Relaxed structures from a DFT study of one Ir atom on free-standing monolayer 1H-MoS2 with two S vacancies, one in each face and as close as they can be, at 4% biaxial tension

They can include metastable forms and reference structures, such as a clean host or a free molecule. Learned potentials proposed many of the starting structures, and made any amorphous part.

A slab (IrMo27S52, net moment 3 μB), relaxed in r2SCAN+rVV10:
80
Lattice="14.8468 8.5718 0 -14.8468 8.5718 0 0 0 17" pbc="T T F"
S -11.418 8.579 6.938
S 11.416 8.579 6.938
S -4.998 2.9 7
S 4.996 2.9 7
S -1.689 2.957 6.981
S 1.686 2.957 6.981
S -9.911 5.743 7.016
S -6.61 5.745 6.989
S -0.001 5.739 7.014
S 6.607 5.745 6.989
S 9.909 5.743 7.016
S -3.322 5.776 6.985
S 3.319 5.776 6.985
S -8.174 8.588 6.977
S -4.936 8.594 6.986
S -1.65 8.581 6.992
S 1.648 8.581 6.992
S 4.934 8.594 6.986
S 8.171 8.588 6.977
S -3.318 11.416 6.986
S -0.001 11.409 7.005
S 3.316 11.416 6.986
S -6.575 11.459 6.989
S 6.573 11.459 6.989
S -1.68 14.249 6.979
S 1.677 14.249 6.979
Mo -6.633 3.847 8.507
Mo 6.631 3.847 8.507
Mo -3.35 3.899 8.506
Mo -0.001 3.851 8.528
Mo 3.347 3.898 8.506
Mo -11.551 6.7 8.532
Mo -8.232 6.7 8.513
Mo -4.96 6.705 8.512
Mo -1.663 6.696 8.517
Mo 1.661 6.696 8.517
Mo 4.957 6.705 8.512
Mo 8.23 6.7 8.513
Mo 11.548 6.7 8.532
Mo -9.784 9.54 8.499
Mo -3.3 9.53 8.514
Mo -0.001 9.518 8.513
Mo 3.297 9.53 8.514
Mo 9.782 9.54 8.499
Mo -6.563 9.55 8.511
Mo 6.56 9.55 8.511
Mo -12.831 9.681 8.489
Mo 12.829 9.681 8.489
Mo -1.684 12.336 8.511
Mo 1.682 12.336 8.511
Mo -4.941 12.392 8.515
Mo 4.938 12.392 8.515
Mo -0.001 14.954 8.524
Ir -0.001 0.091 9.172
S -5.001 2.897 10.013
S -1.713 2.941 10.036
S 1.711 2.941 10.036
S 4.998 2.897 10.013
S -9.898 5.739 10.026
S -6.608 5.742 10.032
S -0.001 5.747 10.03
S 6.605 5.742 10.032
S 9.895 5.739 10.026
S -3.327 5.768 10.039
S 3.324 5.768 10.039
S -8.182 8.595 10.039
S -4.939 8.593 10.039
S -1.651 8.583 10.038
S 1.648 8.583 10.038
S 4.937 8.593 10.039
S 8.179 8.595 10.039
S -3.315 11.415 10.042
S -0.001 11.407 10.024
S 3.312 11.415 10.042
S -6.581 11.457 10.033
S 6.578 11.457 10.033
S -11.415 8.615 10.06
S 11.413 8.615 10.06
S -1.67 14.226 10.062
S 1.667 14.226 10.062

A slab (IrMo27S52, net moment 3 μB), relaxed in r2SCAN+rVV10:
80
Lattice="14.8468 8.5718 0 -14.8468 8.5718 0 0 0 17" pbc="T T F"
S -1.702 2.976 6.939
S 1.726 14.182 6.939
S -4.991 2.889 6.999
S 1.687 2.913 6.978
S 4.986 2.879 7.004
S -9.909 5.722 7.017
S -6.618 5.733 6.989
S 0.001 5.701 7.016
S 3.32 5.748 6.985
S 6.61 5.721 6.992
S 9.895 5.713 7.014
S -3.332 5.783 6.978
S 1.655 8.547 6.99
S -11.48 8.577 6.978
S -8.208 8.574 6.985
S -4.955 8.584 6.986
S -1.652 8.559 6.99
S 4.955 8.561 6.986
S 8.202 8.571 6.985
S 11.46 8.566 6.981
S -6.587 11.436 6.992
S -3.323 11.391 6.985
S 0.006 11.377 7
S 3.342 11.368 6.978
S 6.585 11.434 6.99
S -1.697 14.215 6.982
Mo 1.918 1.107 8.523
Mo -1.951 1.201 8.49
Mo -6.629 3.832 8.507
Mo -0.008 3.802 8.531
Mo 6.623 3.824 8.512
Mo -3.351 3.911 8.499
Mo 3.342 3.873 8.51
Mo -8.243 6.681 8.515
Mo -4.971 6.697 8.511
Mo -1.668 6.676 8.513
Mo 1.664 6.665 8.515
Mo 4.963 6.675 8.514
Mo 8.236 6.675 8.516
Mo 11.529 6.657 8.528
Mo -9.821 9.53 8.51
Mo -6.584 9.533 8.514
Mo -3.308 9.508 8.513
Mo 0.004 9.488 8.507
Mo 3.314 9.491 8.512
Mo 6.579 9.525 8.513
Mo 9.814 9.534 8.505
Mo -1.683 12.306 8.506
Mo 1.712 12.287 8.5
Mo -4.949 12.368 8.516
Mo 4.947 12.362 8.513
Mo 0.066 14.856 8.492
Mo 3.289 15.236 8.532
Ir 14.791 8.541 9.174
S -4.99 2.892 10.013
S 4.987 2.88 10.023
S -6.613 5.728 10.033
S -0.003 5.714 10.026
S 3.324 5.745 10.042
S 6.607 5.72 10.037
S 9.888 5.709 10.03
S -3.335 5.772 10.039
S -8.209 8.578 10.042
S -4.953 8.582 10.039
S -1.651 8.562 10.033
S 1.654 8.553 10.033
S 4.955 8.563 10.039
S 8.207 8.579 10.039
S 11.461 8.595 10.035
S -6.59 11.435 10.037
S -3.314 11.391 10.039
S 0.009 11.377 10.014
S 3.331 11.37 10.039
S 6.589 11.434 10.033
S -1.673 14.202 10.035
S 4.948 14.285 10.026
S 1.713 2.915 10.061
S -1.734 2.961 10.06
S -11.465 8.598 10.061
S 1.697 14.162 10.061
